Relaxed structures from a DFT study of these cases:
- an In vacancy with added H near the interface of amorphous Al2O3 on amorphous In3GaZn2O8
- an In vacancy near the interface of amorphous Al2O3 on amorphous In3GaZn2O8

They can include metastable forms and reference structures, such as a clean host or a free molecule. Learned potentials proposed many of the starting structures, and made any amorphous part.

A periodic cell (Al52Ga10HIn29O158Zn20, charge +2), relaxed in r2SCAN:
270
Lattice="11 0 0 0 11 0 0 0 26.1985" pbc="T T T"
O 7.526 9.503 0.245
O 0.313 10.086 0.213
In 8.233 3.549 0.4
O 5.527 7.172 0.622
In 2.54 3.773 0.656
Zn 6.946 0.271 0.836
Zn 3.583 0.374 0.781
O 9.204 5.21 1.028
Ga 5.711 5.285 1.067
In 3.455 7.48 1.122
In 9.386 9.14 1.063
O 5.958 3.224 1.174
O 1.306 7.758 1.171
O 3.834 5.241 1.444
In 0.072 6.058 1.409
Zn 0.034 2.455 1.633
O 9.166 2.268 1.72
O 3.254 9.709 1.747
O 3.273 2.068 1.934
Zn 1.319 9.738 1.962
O 1.019 4.011 2.284
O 5.837 0.16 2.442
O 9.423 7.526 2.391
O 8.816 10.569 2.541
O 0.847 0.818 2.57
Zn 8.435 5.771 2.724
In 5.304 2.164 2.822
O 6.502 5.651 2.782
O 3.917 7.296 3.189
Zn 4.069 5.217 3.442
Ga 10.287 0.132 3.482
Ga 2.314 1.567 3.488
Zn 8.835 2.771 3.528
O 0.546 6.541 3.624
O 0.199 9.473 3.62
In 4.247 9.499 3.58
O 7.132 2.019 3.982
O 9.407 4.537 4.037
Ga 10.173 7.769 4.09
In 7.229 10.738 4.13
O 6.113 8.972 4.237
O 3.559 0.43 4.294
O 4.676 3.566 4.257
In 0.615 4.47 4.327
Zn 2.289 7.155 4.309
In 6.351 6.925 4.547
O 10.043 1.55 4.596
O 1.741 2.603 4.91
O 2.606 5.314 4.857
O 8.499 7.14 4.973
O 2.863 8.795 5.213
Zn 1.099 9.555 5.372
O 8.845 10.189 5.495
In 6.294 2.941 5.665
O 6.809 5.06 5.789
O 10.798 8.126 5.894
O 6.357 0.516 6.026
Zn 4.324 0.521 6.063
In 8.93 5.041 6.064
O 4.967 6.953 6.144
In 3.136 3.878 6.178
O 0.077 4.86 6.341
In 9.143 1.045 6.415
Zn 1.095 1.652 6.537
O 4.518 2.386 6.658
O 8.1 2.979 6.789
In 8.823 8.422 6.75
O 1.048 10.719 6.869
Zn 0.353 6.603 7.054
In 3.806 8.311 7.093
Zn 5.744 5.657 7.314
O 10.513 2.058 7.565
O 9.328 6.474 7.663
O 4.263 10.328 7.659
O 2.121 2.833 7.763
O 7.101 8.732 7.827
O 1.719 7.814 7.876
In 6.42 10.741 8.013
O 4.19 4.715 8.129
Ga 0.903 9.521 8.222
O 8.415 0.435 8.357
In 4.053 2.593 8.721
In 8.033 2.515 8.84
O 10.181 9.201 8.891
O 6.047 1.769 8.966
In 0.399 3.111 9.077
O 6.575 5.847 9.086
Zn 8.588 5.646 9.239
O 4.264 7.935 9.211
O 9.359 3.91 9.714
In 6.518 7.977 9.69
Zn 2.264 7.59 9.816
O 1.836 9.734 9.83
In 3.982 10.084 9.921
O 3.356 1.148 10.088
In 4.731 5.356 10.109
O 6.085 10.033 10.137
In 9.382 10.996 10.157
O 10.867 1.42 10.373
O 1.849 3.8 10.403
Ga 10.188 8.046 10.39
O 8.537 7.224 10.475
Zn 1.53 0.535 10.612
O 4.682 3.369 10.741
O 0.576 6.906 10.65
O 8.036 1.577 10.884
Zn 6.01 1.71 10.946
O 3.173 6.404 11.192
Ga 3.047 2.753 11.548
O 6.024 6.598 11.5
O 9.98 9.527 11.577
H 3.666 7.009 11.78
In 9.257 2.895 11.894
In 1.379 5.291 11.88
O 3.712 9.582 12.043
Zn 8.062 6.347 12.176
O 2.108 1.29 12.345
O 10.832 4.003 12.495
O 7.988 4.505 12.594
O 5.337 7.237 12.614
O 5.367 1.22 12.678
O 2.876 4.067 12.847
O 6.084 8.407 12.846
Zn 5.328 10.3 12.889
O 10.03 1.374 13.313
Ga 9.963 9.012 13.343
In 2.325 9.705 13.447
O 8.727 7.626 13.498
Ga 0.838 1.51 13.617
O 0.69 8.388 13.728
O 0.936 5.703 14.061
Ga 5.93 2.066 14.183
Al 10.976 4.253 14.223
O 5.711 3.906 14.252
Al 7.552 4.231 14.284
Zn 3.867 4.434 14.347
O 7.737 2.423 14.459
O 6.335 10.373 14.633
O 1.269 10.998 14.607
In 7.191 8.453 14.676
O 0.941 2.904 14.782
O 9.419 9.919 14.873
Al 0.733 7.137 14.989
O 9.435 4.516 15.051
In 9.168 1.083 15.234
O 7.294 5.775 15.318
O 3.058 9.254 15.448
O 4.042 5.871 15.771
O 5.253 1.556 15.884
O 10.202 7.274 15.883
Al 8.971 5.983 15.987
O 5.597 7.714 15.983
Al 3.667 7.681 16.116
O 1.953 6.942 16.21
Al 1.887 10.489 16.241
Al 6.139 0.042 16.254
O 3.047 3.574 16.258
Al 5.772 5.868 16.348
Al 9.775 8.978 16.378
Al 1.24 2.645 16.554
O 10.395 2.067 16.72
Al 2.343 5.207 16.666
O 8.086 8.465 16.676
O 7.812 0.393 16.77
O 2.116 1.136 16.829
Al 4.557 2.867 16.924
O 0.34 9.698 16.91
O 0.646 4.364 16.981
O 5.732 4.209 17.164
Al 9.753 3.588 17.397
O 5.473 9.853 17.384
O 8.866 5.169 17.543
Al 6.535 8.285 17.536
O 8.017 2.89 17.828
O 3.849 7.791 17.936
O 6.593 6.424 17.961
Al 7.236 4.469 18.123
O 2.625 10.225 18.099
Al 7.899 1.225 18.34
O 4.229 2.052 18.428
O 2.541 5.343 18.419
Al 4.128 9.449 18.443
Al 2.557 1.146 18.676
O 1.434 2.61 18.698
Al 0.844 9.64 18.655
Al 2.687 6.973 19.012
Al 1.102 4.407 19.087
O 6.464 0.605 19.173
O 10.21 3.519 19.169
O 1.325 8.034 19.175
O 10.14 9.129 19.228
O 9.335 0.886 19.333
O 6.793 8.57 19.275
O 0.029 5.793 19.428
O 0.846 0.244 19.491
Al 10.891 1.863 19.485
Al 7.188 6.824 19.713
O 7.479 4.783 19.867
Al 10.644 7.475 19.91
Al 5.079 1.578 19.964
Al 9.42 5.073 19.952
O 8.907 6.848 20.021
O 4.518 9.391 20.189
Al 6.366 10.023 20.346
Al 9.448 10.366 20.257
O 3.36 0.889 20.35
O 3.416 6.804 20.587
O 1.824 4.333 20.881
O 5.908 6.425 20.89
O 5.897 2.874 20.963
O 7.961 10.248 21.098
O 0.45 1.93 21.214
Al 6.099 4.67 21.345
Al 0.949 0.222 21.447
O 5.55 0.412 21.399
Al 4.812 7.787 21.366
O 2.069 9.86 21.531
Al 3.78 10.53 21.508
O 9.815 4.67 21.626
O 0.127 7.469 21.62
Al 2.913 5.515 21.671
O 10.415 10.421 21.704
O 6.154 8.83 21.992
Al 1.339 3.122 22.082
O 4.332 4.596 22.219
Al 6.481 1.725 22.319
Al 1.675 8.191 22.403
Al 0.073 5.793 22.534
O 3.587 8.313 22.609
O 8.145 2.32 22.695
Al 7.537 9.614 22.696
O 7.154 4.882 22.837
O 1.847 6.328 22.813
O 2.732 2.434 22.994
Al 8.793 4.124 22.98
O 0.603 4.066 23.327
O 3.954 10.951 23.308
O 0.982 0.453 23.407
Al 10.437 10.041 23.42
Al 4.104 3.42 23.529
O 8.966 8.933 23.482
O 6.999 0.118 23.59
O 5.554 2.419 23.698
O 9.773 5.912 23.766
Al 2.61 0.885 23.886
O 0.723 8.843 23.864
O 4.971 6.471 24.046
Al 6.511 5.785 24.245
Al 4.098 7.929 24.238
Al 8.505 1.527 24.272
Al 9.205 7.405 24.428
Al 5.378 10.829 24.378
O 9.806 0.352 24.564
O 9.31 3.385 24.608
O 5.335 9.122 24.838
O 7.508 7.142 24.852
Al 0.041 3.864 24.968
O 3.963 3.409 25.309
Al 0.489 0.628 25.381
O 2.77 8.051 25.365
O 2.305 0.625 25.559
Al 5.649 2.614 25.61
O 6.54 4.623 25.583
Al 0.98 8.426 25.631
O 7.426 1.813 25.669
O 10.232 7.777 25.804
Al 6.502 8.234 25.844
O 5.15 0.796 25.85
O 0.427 2.352 25.872
O 0.982 4.975 25.969

A periodic cell (Al52Ga10HIn29O158Zn20, charge +2), relaxed in r2SCAN:
270
Lattice="11 0 0 0 11 0 0 0 26.1985" pbc="T T T"
O 7.528 9.505 0.249
O 0.321 10.089 0.22
In 8.242 3.555 0.399
O 5.537 7.175 0.63
In 2.547 3.782 0.651
Zn 6.942 0.272 0.833
Zn 3.59 0.379 0.786
O 9.211 5.218 1.035
Ga 5.718 5.289 1.07
In 3.464 7.484 1.124
In 9.386 9.141 1.069
O 5.964 3.233 1.172
O 1.312 7.76 1.18
O 3.839 5.247 1.445
In 0.078 6.061 1.423
Zn 0.043 2.483 1.628
O 9.178 2.279 1.724
O 3.259 9.711 1.749
O 3.277 2.081 1.93
Zn 1.325 9.736 1.968
O 1.025 4.032 2.295
O 5.834 0.169 2.442
O 9.413 7.538 2.412
O 8.816 10.576 2.543
O 0.853 0.836 2.554
Zn 8.435 5.779 2.726
In 5.309 2.175 2.817
O 6.504 5.653 2.791
O 3.914 7.298 3.195
Zn 4.06 5.219 3.444
Ga 10.298 0.157 3.452
Ga 2.312 1.59 3.481
Zn 8.838 2.786 3.529
O 0.532 6.554 3.642
O 0.194 9.49 3.627
In 4.247 9.504 3.583
O 7.136 2.036 3.974
O 9.402 4.551 4.049
Ga 10.157 7.782 4.114
In 7.231 10.744 4.122
O 6.113 8.978 4.234
O 3.534 0.43 4.286
O 4.67 3.568 4.252
In 0.609 4.481 4.344
Zn 2.279 7.163 4.304
O 10.039 1.549 4.59
In 6.349 6.929 4.555
O 1.738 2.614 4.911
O 2.602 5.325 4.864
O 8.488 7.157 5.005
O 2.859 8.798 5.213
Zn 1.092 9.562 5.375
O 8.804 10.19 5.539
In 6.286 2.956 5.657
O 6.796 5.066 5.811
O 10.787 8.142 5.915
O 6.33 0.537 5.987
Zn 4.3 0.564 6.04
In 8.914 5.058 6.075
In 3.131 3.905 6.202
O 4.995 6.976 6.168
In 9.143 1.055 6.41
O 0.059 4.87 6.359
Zn 1.108 1.636 6.527
O 4.515 2.406 6.669
O 8.094 2.975 6.787
In 8.81 8.438 6.799
O 1.093 10.706 6.886
Zn 0.332 6.609 7.077
In 3.788 8.31 7.084
Zn 5.724 5.654 7.348
O 10.527 2.028 7.558
O 4.284 10.355 7.636
O 9.291 6.484 7.683
O 2.112 2.823 7.755
O 1.72 7.803 7.887
O 7.104 8.807 7.928
In 6.418 10.789 7.961
O 4.152 4.727 8.123
Ga 0.889 9.5 8.229
O 8.398 0.455 8.365
In 4.025 2.619 8.737
In 8.004 2.527 8.838
O 10.155 9.203 8.873
O 6.02 1.732 8.954
In 0.388 3.09 9.072
O 6.52 5.838 9.13
O 4.285 8.011 9.182
Zn 8.544 5.652 9.264
O 9.346 3.909 9.693
In 6.47 7.978 9.732
Zn 2.229 7.478 9.823
O 1.825 9.739 9.827
In 3.951 10.101 9.805
O 3.336 1.132 10.119
In 4.642 5.381 10.168
In 9.349 10.99 10.163
O 10.825 1.418 10.389
O 1.869 3.61 10.421
Ga 10.145 8.029 10.373
O 5.999 10.013 10.419
O 8.474 7.244 10.48
Zn 1.469 0.514 10.6
O 0.475 6.843 10.589
O 4.698 3.352 10.73
O 8.014 1.598 10.891
Zn 6.024 1.817 10.954
O 3.095 6.348 11.103
O 5.979 6.656 11.54
Ga 3.094 2.603 11.565
O 9.958 9.523 11.562
In 1.483 5.233 11.817
In 9.278 2.913 11.872
H 3.892 8.464 12.023
O 3.667 9.422 12.029
Zn 8.017 6.36 12.188
O 2.121 1.043 12.406
O 10.866 4.021 12.445
Zn 5.632 10.313 12.526
O 5.305 1.209 12.642
O 7.972 4.501 12.555
O 5.228 7.303 12.599
O 2.867 3.879 12.871
O 6.004 8.413 12.971
O 10.029 1.383 13.296
Ga 9.975 9.003 13.331
O 8.706 7.649 13.483
In 2.312 9.817 13.5
Ga 0.828 1.493 13.631
O 0.718 8.414 13.704
O 1.009 5.689 14.043
Ga 5.919 2.025 14.163
O 5.707 3.874 14.214
Al 7.542 4.214 14.247
Al 0.007 4.266 14.171
Zn 3.867 4.414 14.324
O 7.729 2.406 14.429
O 6.422 10.446 14.568
O 1.202 0.015 14.695
In 7.219 8.508 14.699
O 0.941 2.905 14.765
Al 0.767 7.134 14.944
O 9.44 9.912 14.867
O 9.452 4.527 14.969
In 9.163 1.079 15.222
O 7.296 5.755 15.291
O 3.066 9.286 15.454
O 4.054 5.877 15.743
O 10.219 7.264 15.831
O 5.248 1.55 15.875
Al 8.989 5.963 15.931
O 5.617 7.722 15.983
Al 3.682 7.692 16.1
Al 6.16 0.046 16.215
O 1.967 6.959 16.194
O 3.051 3.579 16.252
Al 5.784 5.872 16.326
Al 1.886 10.497 16.294
Al 9.804 8.961 16.365
Al 1.242 2.652 16.537
Al 2.352 5.217 16.649
O 10.398 2.072 16.706
O 8.113 8.469 16.686
O 7.822 0.399 16.77
O 2.125 1.153 16.852
Al 4.563 2.87 16.916
O 0.346 9.685 16.943
O 0.656 4.362 16.988
O 5.741 4.212 17.145
Al 9.757 3.578 17.409
O 5.493 9.862 17.359
O 8.875 5.158 17.494
Al 6.553 8.285 17.532
O 8.02 2.888 17.834
O 3.86 7.805 17.923
O 6.608 6.422 17.951
Al 7.247 4.477 18.103
O 2.634 10.232 18.113
Al 7.905 1.222 18.341
O 4.242 2.066 18.431
O 2.551 5.356 18.405
Al 4.149 9.463 18.43
Al 2.567 1.167 18.69
O 1.437 2.618 18.725
Al 0.85 9.639 18.685
Al 2.705 6.983 19.004
Al 1.115 4.416 19.077
O 6.471 0.602 19.179
O 10.207 3.521 19.177
O 1.338 8.032 19.19
O 9.343 0.889 19.339
O 6.796 8.57 19.273
O 10.154 9.13 19.261
O 0.033 5.791 19.431
O 0.853 0.25 19.509
Al 10.898 1.87 19.502
Al 7.198 6.821 19.706
O 7.491 4.787 19.854
Al 10.652 7.473 19.921
Al 5.092 1.584 19.964
Al 9.428 5.071 19.964
O 8.915 6.846 20.023
O 4.527 9.401 20.183
Al 6.375 10.026 20.346
Al 9.457 10.373 20.27
O 3.372 0.901 20.356
O 3.434 6.807 20.579
O 1.836 4.343 20.88
O 5.921 6.429 20.89
O 5.911 2.878 20.964
O 7.967 10.25 21.103
O 0.452 1.938 21.232
Al 6.11 4.674 21.342
O 5.559 0.416 21.405
Al 4.822 7.792 21.36
Al 0.953 0.229 21.462
O 2.075 9.868 21.539
Al 3.789 10.538 21.508
O 9.823 4.671 21.637
O 0.133 7.469 21.631
Al 2.925 5.524 21.668
O 10.417 10.433 21.721
O 6.159 8.834 21.994
Al 1.353 3.132 22.082
O 4.344 4.601 22.217
Al 6.489 1.729 22.32
Al 1.683 8.195 22.407
Al 0.086 5.797 22.543
O 3.597 8.315 22.607
O 8.153 2.318 22.7
Al 7.544 9.614 22.7
O 7.163 4.884 22.837
O 1.863 6.335 22.814
O 2.742 2.438 22.995
Al 8.797 4.118 22.984
O 0.62 4.076 23.331
O 3.961 10.955 23.311
O 0.99 0.456 23.421
Al 10.442 10.043 23.433
Al 4.114 3.427 23.527
O 8.972 8.935 23.49
O 7.009 0.119 23.598
O 5.564 2.424 23.699
O 9.792 5.915 23.781
Al 2.62 0.891 23.892
O 0.729 8.844 23.871
O 4.978 6.472 24.056
Al 6.519 5.787 24.245
Al 4.103 7.93 24.238
Al 8.508 1.521 24.276
Al 9.214 7.407 24.435
Al 5.385 10.83 24.379
O 9.813 0.353 24.576
O 9.319 3.388 24.611
O 5.339 9.123 24.84
O 7.516 7.144 24.855
Al 0.048 3.876 24.967
O 3.972 3.416 25.308
Al 0.499 0.634 25.387
O 2.776 8.053 25.369
O 2.315 0.634 25.566
Al 5.657 2.62 25.609
O 6.551 4.627 25.584
Al 0.986 8.429 25.638
O 7.433 1.817 25.674
O 10.237 7.782 25.815
Al 6.507 8.234 25.845
O 5.157 0.8 25.851
O 0.439 2.363 25.872
O 0.987 4.983 25.975

A periodic cell (Al52Ga10HIn29O158Zn20, charge +2), relaxed in r2SCAN:
270
Lattice="11 0 0 0 11 0 0 0 26.1985" pbc="T T T"
O 7.532 9.51 0.242
O 0.316 10.086 0.219
In 8.221 3.563 0.415
O 5.513 7.173 0.601
In 2.541 3.769 0.667
Zn 6.975 0.283 0.847
Zn 3.593 0.369 0.788
O 9.204 5.219 1.033
Ga 5.708 5.293 1.071
In 3.447 7.48 1.127
In 9.386 9.134 1.073
O 5.964 3.231 1.173
O 1.299 7.756 1.173
O 3.832 5.242 1.444
In 0.078 6.047 1.435
Zn 0.029 2.45 1.649
O 9.159 2.272 1.719
O 3.254 9.705 1.752
O 3.273 2.065 1.932
Zn 1.318 9.737 1.975
O 1.013 4.009 2.293
O 5.846 0.17 2.434
O 9.427 7.526 2.402
O 8.815 10.572 2.536
O 0.845 0.81 2.574
Zn 8.436 5.776 2.736
In 5.308 2.167 2.822
O 6.503 5.665 2.779
O 3.9 7.29 3.191
Zn 4.061 5.219 3.446
Ga 10.282 0.12 3.496
Ga 2.316 1.561 3.489
Zn 8.832 2.77 3.533
O 0.537 6.53 3.637
O 0.2 9.466 3.634
In 4.232 9.484 3.596
O 7.13 2.022 3.989
O 9.405 4.536 4.048
Ga 10.169 7.763 4.107
In 7.22 10.733 4.13
O 4.68 3.572 4.248
O 6.109 8.964 4.219
O 3.562 0.424 4.292
Zn 2.278 7.145 4.326
In 0.61 4.455 4.35
O 10.036 1.548 4.591
In 6.349 6.921 4.567
O 1.742 2.593 4.91
O 2.596 5.303 4.857
O 8.497 7.138 4.982
O 2.854 8.784 5.221
Zn 1.089 9.543 5.395
O 8.851 10.181 5.483
In 6.287 2.955 5.666
O 6.801 5.069 5.805
O 10.796 8.112 5.911
O 6.363 0.505 6.027
Zn 4.324 0.526 6.064
In 8.921 5.045 6.076
O 4.956 6.954 6.149
In 3.136 3.891 6.199
In 9.113 1.044 6.404
O 0.072 4.848 6.372
Zn 1.115 1.608 6.524
O 4.519 2.386 6.652
O 8.098 2.985 6.787
In 8.82 8.427 6.769
O 1.084 10.685 6.904
Zn 0.344 6.594 7.092
In 3.795 8.311 7.107
Zn 5.72 5.66 7.339
O 10.524 2.016 7.528
O 2.118 2.809 7.747
O 9.313 6.473 7.673
O 4.247 10.34 7.659
O 7.096 8.731 7.843
O 1.72 7.791 7.917
In 6.399 10.736 8.024
O 4.161 4.711 8.112
Ga 0.903 9.485 8.257
O 8.392 0.445 8.352
In 4.05 2.613 8.723
In 8 2.52 8.836
O 10.157 9.205 8.888
O 6.029 1.768 8.962
In 0.369 3.126 9.007
O 6.532 5.828 9.115
Zn 8.543 5.656 9.244
O 4.279 7.964 9.197
O 9.347 3.916 9.681
In 6.486 7.975 9.71
Zn 2.288 7.463 9.86
O 1.806 9.754 9.87
In 3.961 10.06 9.918
O 3.334 1.152 10.103
O 6.077 10.053 10.144
In 4.665 5.383 10.163
In 9.326 10.98 10.155
O 10.774 1.452 10.36
O 1.814 3.611 10.409
Ga 10.163 8.03 10.375
Zn 1.452 0.602 10.462
O 8.501 7.235 10.477
O 0.509 6.874 10.638
O 4.689 3.354 10.744
O 8.018 1.596 10.896
Zn 6.021 1.783 10.961
O 3.103 6.275 11.117
Ga 3.067 2.618 11.515
O 6.027 6.635 11.535
O 9.961 9.524 11.579
In 9.318 2.912 11.826
In 1.472 5.22 11.808
O 3.758 9.622 12.03
Zn 8.031 6.334 12.163
O 2.021 1.089 12.325
O 10.853 4.054 12.483
O 8 4.478 12.576
O 5.374 7.375 12.581
O 5.37 1.241 12.697
O 6.231 8.509 12.744
Zn 5.388 10.322 12.798
O 2.822 3.828 12.887
In 2.143 9.871 13.107
O 10.031 1.398 13.326
Ga 9.929 8.978 13.329
O 8.734 7.573 13.537
Ga 0.834 1.515 13.636
O 0.698 8.432 13.704
O 1.044 5.672 14.118
Ga 5.912 2.086 14.209
Al 0.009 4.271 14.206
O 5.712 3.928 14.262
Al 7.574 4.224 14.266
Zn 3.856 4.414 14.283
O 7.717 2.423 14.512
O 1.325 10.978 14.62
In 7.172 8.464 14.654
O 6.165 10.324 14.719
O 0.924 2.894 14.798
Al 0.767 7.153 14.939
O 9.4 9.926 14.851
O 9.458 4.527 15.023
In 9.184 1.114 15.243
O 7.306 5.763 15.305
H 4.097 9.761 15.301
O 3.251 9.295 15.456
O 4.043 5.833 15.766
O 5.245 1.568 15.919
O 10.239 7.281 15.857
Al 8.99 5.994 15.95
O 5.598 7.689 15.975
Al 3.722 7.602 16.145
O 1.993 7.034 16.178
Al 6.158 0.075 16.314
O 3.023 3.578 16.279
Al 5.791 5.828 16.323
Al 9.776 8.973 16.345
Al 1.852 10.536 16.263
Al 1.253 2.673 16.57
Al 2.321 5.229 16.633
O 10.409 2.073 16.747
O 8.089 8.451 16.652
O 7.839 0.394 16.78
O 2.121 1.157 16.845
Al 4.539 2.886 16.944
O 0.344 9.7 16.899
O 0.634 4.391 16.974
O 5.739 4.202 17.174
Al 9.767 3.611 17.394
O 5.464 9.842 17.387
O 8.873 5.186 17.516
Al 6.545 8.267 17.53
O 8.033 2.901 17.828
O 6.599 6.418 17.951
O 3.87 7.777 17.95
Al 7.253 4.48 18.117
O 2.626 10.208 18.062
Al 7.916 1.241 18.349
O 4.221 2.066 18.447
O 2.527 5.368 18.392
Al 4.126 9.44 18.457
Al 2.555 1.164 18.696
O 1.44 2.634 18.697
Al 0.846 9.644 18.657
Al 2.693 6.976 19.028
Al 1.105 4.426 19.089
O 6.466 0.61 19.151
O 10.218 3.538 19.169
O 1.335 8.043 19.178
O 10.151 9.143 19.233
O 9.346 0.897 19.343
O 6.8 8.567 19.266
O 0.032 5.808 19.431
O 0.867 0.262 19.471
Al 10.896 1.879 19.478
Al 7.192 6.82 19.712
O 7.495 4.791 19.862
Al 10.647 7.486 19.917
Al 5.087 1.578 19.971
Al 9.427 5.084 19.961
O 8.911 6.859 20.025
O 4.519 9.386 20.192
Al 6.368 10.014 20.345
Al 9.451 10.375 20.262
O 3.365 0.88 20.353
O 3.42 6.802 20.6
O 1.827 4.345 20.882
O 5.911 6.419 20.885
O 5.912 2.87 20.966
O 7.961 10.252 21.093
O 0.459 1.94 21.204
O 5.558 0.408 21.389
Al 6.104 4.665 21.351
Al 4.821 7.775 21.389
Al 0.956 0.234 21.454
O 2.063 9.861 21.52
Al 3.781 10.518 21.516
O 9.827 4.676 21.63
O 0.131 7.477 21.625
Al 2.917 5.517 21.686
O 10.418 10.436 21.704
O 6.164 8.826 21.984
Al 1.338 3.132 22.085
O 4.336 4.589 22.218
Al 6.496 1.715 22.331
Al 1.676 8.202 22.409
Al 0.077 5.804 22.543
O 3.588 8.341 22.609
O 8.155 2.331 22.702
Al 7.538 9.622 22.697
O 7.159 4.89 22.838
O 1.852 6.339 22.821
O 2.731 2.441 22.993
Al 8.801 4.146 22.99
O 0.607 4.076 23.335
O 3.958 10.963 23.306
O 0.99 0.462 23.396
Al 10.441 10.054 23.423
Al 4.109 3.418 23.531
O 8.97 8.945 23.479
O 6.991 0.124 23.578
O 5.558 2.419 23.698
O 9.762 5.921 23.76
Al 2.613 0.893 23.888
O 0.726 8.855 23.866
O 4.977 6.496 23.992
Al 6.507 5.798 24.241
Al 4.097 7.943 24.241
Al 8.537 1.567 24.286
Al 9.2 7.416 24.428
Al 5.38 10.841 24.382
O 9.819 0.366 24.567
O 9.32 3.393 24.616
O 7.503 7.156 24.849
O 5.334 9.133 24.838
Al 0.052 3.864 24.981
O 3.963 3.41 25.309
Al 0.497 0.627 25.399
O 2.767 8.05 25.364
O 2.312 0.62 25.559
Al 5.651 2.617 25.612
O 6.532 4.636 25.578
Al 0.976 8.428 25.637
O 7.433 1.823 25.667
O 10.229 7.786 25.799
Al 6.5 8.246 25.847
O 5.153 0.805 25.852
O 0.436 2.352 25.883
O 0.987 4.978 25.978
